Relaxed structures from a DFT study of 4H-SiC (P63mc) with P on 0.781% of the C sites (3.8×10²⁰ cm⁻³); periodic array of neutral dopants, site beside 4 Si (quasi-cubic), at the undoped r2SCAN lattice

They can include metastable forms, forms that only their symmetry keeps from distorting, and reference structures, such as a clean host or a free molecule. Many lattices were held, and may come from another functional.

A doped cell (127 C, 1 P and 128 Si atoms), relaxed in r2SCAN on the undoped crystal's lattice:
256
Lattice="12.3113 0 0 -6.1556 10.6619 0 0 0 20.1545" pbc="T T T"
Si 0.002 0.001 0.007
Si 3.082 -0.001 0.012
Si 6.151 -0.001 0.012
Si 9.232 0.001 0.007
Si -1.539 2.668 0.005
Si 1.54 2.67 0.012
Si 4.617 2.665 0.009
Si 7.693 2.67 0.012
Si -3.077 5.331 0.003
Si -0.001 5.331 0.003
Si 3.075 5.328 0.012
Si 6.159 5.328 0.012
Si -4.615 7.995 0.005
Si -1.539 7.996 0.003
Si 1.537 7.995 0.005
Si 4.617 7.995 0.007
C 0 0 1.892
C 9.233 0 1.892
C -1.539 2.666 1.891
C 1.539 2.667 1.895
C 4.617 2.665 1.894
C 7.695 2.667 1.895
C -3.077 5.331 1.889
C 0 5.331 1.889
C 3.076 5.33 1.895
C 6.157 5.33 1.895
C -4.616 7.996 1.891
C -1.539 7.996 1.889
C 1.538 7.996 1.891
C 4.617 7.996 1.892
C -3.076 10.661 1.895
C -0.002 10.661 1.895
Si 0 1.778 2.522
Si 3.078 1.777 2.523
Si 6.155 1.777 2.523
Si 9.234 1.778 2.522
Si -1.539 4.443 2.521
Si 1.537 4.444 2.524
Si 4.617 4.442 2.523
Si 7.696 4.444 2.524
Si -3.077 7.107 2.521
Si -0.001 7.107 2.521
Si 3.077 7.108 2.522
Si 6.156 7.108 2.522
Si -4.616 9.773 2.522
Si -1.539 9.771 2.524
Si 1.538 9.773 2.522
Si 4.617 9.773 2.521
C 0 1.777 4.413
C 3.078 1.777 4.415
C 6.156 1.777 4.415
C 9.234 1.777 4.413
C -1.539 4.443 4.414
C 1.537 4.443 4.415
C 4.617 4.443 4.415
C 7.696 4.443 4.415
C -3.077 7.107 4.414
C -0.001 7.107 4.414
C 3.077 7.108 4.413
C 6.156 7.108 4.413
C -4.617 9.773 4.413
C -1.539 9.771 4.415
C 1.539 9.773 4.413
C 4.617 9.773 4.413
Si 0 0 5.034
Si 9.233 0 5.034
Si -1.539 2.667 5.035
Si 1.538 2.667 5.036
Si 4.617 2.665 5.038
Si 7.695 2.667 5.036
Si -3.077 5.331 5.038
Si -0.001 5.331 5.038
Si 3.076 5.331 5.036
Si 6.157 5.331 5.036
Si -4.615 7.996 5.035
Si -1.539 7.995 5.038
Si 1.538 7.996 5.035
Si 4.617 7.996 5.034
Si -3.077 10.661 5.036
Si -0.001 10.661 5.036
C 0.001 0.001 6.921
C 9.232 0.001 6.921
C -1.539 2.668 6.922
C 1.539 2.668 6.922
C 4.617 2.665 6.925
C 7.695 2.668 6.922
C -3.077 5.331 6.927
C -0.001 5.331 6.927
C 3.076 5.33 6.922
C 6.158 5.33 6.922
C -4.615 7.995 6.922
C -1.539 7.996 6.927
C 1.537 7.995 6.922
C 4.617 7.995 6.921
C -3.076 10.66 6.922
C -0.002 10.66 6.922
Si 1.544 0.892 7.544
Si 7.689 0.892 7.544
Si 10.772 0.892 7.544
Si 4.617 6.213 7.544
Si 3.075 8.883 7.544
Si 6.158 8.883 7.544
Si 4.617 0.889 7.553
Si 0 3.554 7.555
Si 3.078 3.554 7.553
Si 6.156 3.554 7.553
Si 9.234 3.554 7.555
Si -1.539 6.219 7.558
Si 1.538 6.219 7.555
Si 7.695 6.219 7.555
Si -3.077 8.884 7.555
Si 0 8.884 7.555
C 1.551 0.895 9.433
C 4.617 0.889 9.447
C 7.682 0.895 9.433
C 10.772 0.891 9.438
C 3.079 3.554 9.447
C 6.155 3.554 9.447
C 4.617 6.205 9.433
C 3.075 8.883 9.438
C 6.158 8.883 9.438
C 0 3.554 9.451
C 9.233 3.554 9.451
C -1.539 6.219 9.453
C 1.539 6.219 9.451
C 7.694 6.219 9.451
C -3.078 8.885 9.451
C 0 8.885 9.451
Si 0.018 0.01 10.03
Si 9.216 0.01 10.03
Si 4.617 7.976 10.03
Si 3.081 0.001 10.069
Si 6.152 0.001 10.069
Si -1.539 2.666 10.071
Si 1.542 2.668 10.069
Si 4.617 2.665 10.072
Si 7.692 2.668 10.069
Si -3.078 5.331 10.076
Si 0 5.331 10.076
Si 3.077 5.327 10.069
Si 6.156 5.327 10.069
Si -4.616 7.996 10.071
Si -1.539 7.996 10.076
Si 1.538 7.996 10.071
C 0.026 0.015 11.913
C 9.207 0.015 11.913
C 4.617 7.966 11.913
C 3.08 0.003 11.96
C 6.153 0.003 11.96
C -1.539 2.664 11.968
C 1.543 2.666 11.96
C 4.617 2.665 11.962
C 7.691 2.666 11.96
C -3.078 5.331 11.966
C 0 5.331 11.966
C 3.079 5.327 11.96
C 6.154 5.327 11.96
C -4.618 7.997 11.968
C -1.539 7.997 11.966
C 1.54 7.997 11.968
Si 4.617 9.773 12.335
Si 0.007 1.783 12.585
Si 3.08 1.778 12.594
Si 6.153 1.778 12.594
Si 9.226 1.783 12.585
Si -1.539 4.444 12.597
Si 1.54 4.442 12.592
Si 4.617 4.44 12.594
Si 7.694 4.442 12.592
Si -3.076 7.107 12.597
Si -0.002 7.107 12.597
Si 3.076 7.099 12.585
Si 6.157 7.099 12.585
Si -4.608 9.776 12.585
Si -1.539 9.774 12.592
Si 1.53 9.776 12.585
C 0.024 1.817 14.49
C 3.082 1.78 14.493
C 6.151 1.78 14.493
C 9.209 1.817 14.49
C -1.539 4.443 14.492
C 1.536 4.444 14.49
C 4.617 4.437 14.493
C 7.697 4.444 14.49
C -3.077 7.107 14.492
C -0.001 7.107 14.492
C 3.055 7.067 14.49
C 6.178 7.067 14.49
C -4.57 9.774 14.49
C -1.539 9.77 14.49
C 1.492 9.774 14.49
P 4.617 9.773 14.491
Si 3.109 0.005 15.123
Si 6.124 0.005 15.123
Si -1.539 2.675 15.124
Si 1.559 2.69 15.123
Si 4.617 2.665 15.122
Si 7.674 2.69 15.123
Si -3.076 5.332 15.12
Si -0.002 5.332 15.12
Si 3.067 5.301 15.123
Si 6.167 5.301 15.123
Si -4.609 7.992 15.124
Si -1.539 7.994 15.12
Si 1.531 7.992 15.124
Si 0.208 0.12 15.209
Si 9.025 0.12 15.209
Si 4.617 7.756 15.209
C 3.083 0.002 17.012
C 6.151 0.002 17.012
C -1.539 2.667 17.008
C 1.543 2.668 17.012
C 4.617 2.665 17.012
C 7.69 2.668 17.012
C -3.078 5.331 17.006
C 0 5.331 17.006
C 3.078 5.326 17.012
C 6.156 5.326 17.012
C -4.616 7.996 17.008
C -1.539 7.997 17.006
C 1.538 7.996 17.008
C 0.025 0.014 17.053
C 9.209 0.014 17.053
C 4.617 7.968 17.053
Si 4.617 0.89 17.648
Si 0.003 3.557 17.641
Si 3.079 3.553 17.648
Si 6.154 3.553 17.648
Si 9.23 3.557 17.641
Si -1.539 6.219 17.637
Si 1.538 6.215 17.641
Si 7.696 6.215 17.641
Si -3.074 8.886 17.641
Si -0.004 8.886 17.641
Si 1.563 0.902 17.673
Si 7.67 0.902 17.673
Si 10.772 0.899 17.65
Si 4.617 6.192 17.673
Si 3.068 8.879 17.65
Si 6.165 8.879 17.65
C 4.617 0.889 19.539
C 10.772 0.889 19.537
C 0.001 3.553 19.533
C 3.079 3.553 19.539
C 6.155 3.553 19.539
C 9.233 3.553 19.533
C -1.539 6.219 19.53
C 1.54 6.219 19.533
C 7.694 6.219 19.533
C -3.078 8.886 19.533
C 0 8.886 19.533
C 3.077 8.884 19.537
C 6.156 8.884 19.537
C 1.547 0.893 19.552
C 7.687 0.893 19.552
C 4.617 6.21 19.552

A doped cell (127 C, 1 P and 128 Si atoms), relaxed in r2SCAN on the undoped crystal's lattice:
256
Lattice="12.3113 0 0 -6.1556 10.6619 0 0 0 20.1545" pbc="T T T"
Si 0 0 0.001
Si 3.078 0 0.001
Si 6.156 0 0.003
Si 9.233 0 0.001
Si -1.539 2.666 0.001
Si 1.539 2.666 0.001
Si 4.618 2.666 0.004
Si 7.693 2.666 0.004
Si -3.078 5.331 0.003
Si 0 5.332 0.001
Si 3.078 5.331 0.003
Si 6.156 5.329 0.004
Si -4.617 7.996 0.001
Si -1.538 7.996 0.001
Si 1.538 7.996 0.001
Si 4.617 7.996 0.001
C 0 0 1.887
C 3.078 0 1.888
C 6.156 0 1.889
C 9.233 0 1.888
C -1.539 2.666 1.888
C 1.539 2.666 1.888
C 4.618 2.666 1.89
C 7.694 2.666 1.89
C -3.078 5.331 1.889
C 0 5.332 1.888
C 3.078 5.331 1.889
C 6.156 5.33 1.89
C -4.617 7.996 1.888
C -1.538 7.996 1.888
C 1.538 7.996 1.888
C 4.617 7.996 1.888
Si 0 1.777 2.515
Si 3.079 1.777 2.517
Si 6.156 1.777 2.52
Si 9.233 1.777 2.517
Si -1.539 4.444 2.517
Si 1.539 4.444 2.517
Si 4.617 4.443 2.52
Si 7.695 4.443 2.52
Si -3.077 7.107 2.517
Si 0 7.108 2.519
Si 3.077 7.107 2.517
Si 6.156 7.107 2.517
Si -4.617 9.773 2.515
Si -1.538 9.773 2.517
Si 1.538 9.773 2.517
Si 4.617 9.773 2.515
C 0 1.778 4.409
C 3.078 1.777 4.41
C 6.156 1.777 4.414
C 9.233 1.777 4.41
C -1.538 4.445 4.409
C 1.538 4.445 4.409
C 4.616 4.443 4.414
C 7.695 4.443 4.414
C -3.075 7.107 4.409
C 0 7.108 4.413
C 3.075 7.107 4.409
C 6.156 7.107 4.41
C -4.616 9.773 4.409
C -1.537 9.772 4.409
C 1.537 9.772 4.409
C 4.616 9.773 4.409
Si 0 0 5.026
Si 6.156 -0.001 5.034
Si -1.54 2.67 5.025
Si 1.54 2.67 5.025
Si 4.617 2.666 5.035
Si 7.694 2.666 5.035
Si -3.077 5.331 5.034
Si 0 5.332 5.035
Si 3.077 5.331 5.034
Si 6.156 5.331 5.035
Si -4.613 7.994 5.025
Si -1.538 7.996 5.035
Si 1.538 7.996 5.035
Si 4.613 7.994 5.025
Si -3.074 10.66 5.025
Si 3.074 10.66 5.025
C 0 0 6.922
C -1.54 2.675 6.911
C 1.54 2.675 6.911
C 4.617 2.666 6.924
C 7.694 2.666 6.924
C -3.077 5.332 6.924
C 0 5.332 6.925
C 3.077 5.332 6.924
C 6.156 5.33 6.924
C -4.609 7.991 6.911
C -1.538 7.996 6.925
C 1.538 7.996 6.925
C 4.609 7.991 6.911
C -3.069 10.658 6.911
C 0 10.661 6.924
C 3.069 10.658 6.911
Si 1.561 0.901 7.513
Si 10.75 0.901 7.513
Si 0 3.556 7.548
Si -3.076 8.884 7.548
Si 3.076 8.884 7.548
Si 6.156 8.859 7.513
Si 4.62 0.889 7.552
Si 7.691 0.889 7.552
Si 3.08 3.557 7.552
Si 6.156 3.554 7.556
Si 9.231 3.557 7.552
Si -1.539 6.22 7.556
Si 1.539 6.22 7.556
Si 4.616 6.216 7.552
Si 7.696 6.216 7.552
Si 0 8.885 7.556
C 1.567 0.905 9.403
C 4.619 0.889 9.449
C 7.693 0.889 9.449
C 10.744 0.905 9.403
C 0 3.555 9.449
C 3.079 3.555 9.449
C 9.232 3.555 9.449
C 4.616 6.218 9.449
C 7.695 6.218 9.449
C -3.077 8.884 9.449
C 3.077 8.884 9.449
C 6.156 8.852 9.403
C 6.156 3.554 9.453
C -1.539 6.219 9.453
C 1.539 6.219 9.453
C 0 8.885 9.453
Si 0 0 9.795
Si 6.156 0 10.073
Si -1.541 2.676 10.067
Si 1.541 2.676 10.067
Si 4.617 2.665 10.076
Si 7.695 2.665 10.076
Si -3.078 5.331 10.073
Si 0 5.335 10.077
Si 3.078 5.331 10.073
Si 6.156 5.331 10.076
Si -4.609 7.989 10.067
Si -1.536 7.995 10.077
Si 1.536 7.995 10.077
Si 4.609 7.989 10.067
Si -3.068 10.658 10.067
Si 3.068 10.658 10.067
P 0 0 11.944
C 3.125 0.002 11.965
C 6.156 0.005 11.963
C 9.186 0.002 11.965
C 1.564 2.705 11.965
C 4.618 2.666 11.967
C 7.694 2.666 11.967
C 10.747 2.705 11.965
C 0 5.334 11.968
C 3.082 5.328 11.963
C 6.156 5.33 11.967
C 9.229 5.328 11.963
C -1.537 7.995 11.968
C 1.537 7.995 11.968
C 4.595 7.955 11.965
C 7.716 7.955 11.965
Si 3.086 1.782 12.608
Si 6.156 1.78 12.6
Si 9.225 1.782 12.608
Si 4.62 4.441 12.6
Si 7.692 4.441 12.6
Si -1.553 4.47 12.6
Si 1.553 4.47 12.6
Si -3.061 7.082 12.6
Si 0 7.108 12.598
Si 3.061 7.082 12.6
Si 6.156 7.098 12.608
Si -1.508 9.772 12.6
Si 1.508 9.772 12.6
Si 0 2.013 12.681
Si -4.412 9.655 12.681
Si 4.412 9.655 12.681
C 0 1.808 14.534
C 3.076 1.776 14.502
C 6.156 1.777 14.495
C 9.235 1.776 14.502
C -1.541 4.447 14.496
C 1.541 4.447 14.496
C 4.617 4.443 14.495
C 7.695 4.443 14.495
C -3.075 7.104 14.496
C 0 7.108 14.493
C 3.075 7.104 14.496
C 6.156 7.11 14.502
C -4.59 9.758 14.534
C -1.534 9.774 14.496
C 1.534 9.774 14.496
C 4.59 9.758 14.534
Si 0 0 15.114
Si 3.096 0.004 15.144
Si 6.156 0.002 15.126
Si 9.215 0.004 15.144
Si 1.552 2.679 15.144
Si 4.619 2.667 15.123
Si 7.692 2.667 15.123
Si 10.759 2.679 15.144
Si 0 5.334 15.122
Si 3.08 5.33 15.126
Si 6.156 5.328 15.123
Si 9.231 5.33 15.126
Si -1.536 7.995 15.122
Si 1.536 7.995 15.122
Si 4.611 7.978 15.144
Si 7.7 7.978 15.144
C 0 0 17
C 3.083 0.002 17.02
C 6.156 0.001 17.011
C 9.228 0.002 17.02
C 1.543 2.669 17.02
C 4.618 2.666 17.009
C 7.694 2.666 17.009
C 10.768 2.669 17.02
C 0 5.331 17.008
C 3.079 5.33 17.011
C 6.156 5.33 17.009
C 9.232 5.33 17.011
C -1.539 7.996 17.008
C 1.539 7.996 17.008
C 4.616 7.991 17.02
C 7.696 7.991 17.02
Si 1.54 0.889 17.641
Si 4.62 0.891 17.646
Si 7.691 0.891 17.646
Si 10.771 0.889 17.641
Si 0 3.557 17.644
Si 3.082 3.556 17.646
Si 6.156 3.554 17.641
Si 9.229 3.556 17.646
Si -1.539 6.219 17.64
Si 1.539 6.219 17.64
Si 4.617 6.215 17.646
Si 7.694 6.215 17.646
Si -3.075 8.883 17.644
Si 0 8.885 17.64
Si 3.075 8.883 17.644
Si 6.156 8.883 17.641
C 1.538 0.888 19.532
C 4.618 0.89 19.536
C 7.693 0.89 19.536
C 10.773 0.888 19.532
C 0 3.555 19.534
C 3.08 3.554 19.536
C 6.156 3.554 19.533
C 9.232 3.554 19.536
C -1.539 6.219 19.532
C 1.539 6.219 19.532
C 4.617 6.218 19.536
C 7.694 6.218 19.536
C -3.077 8.884 19.534
C 0 8.885 19.532
C 3.077 8.884 19.534
C 6.156 8.886 19.532
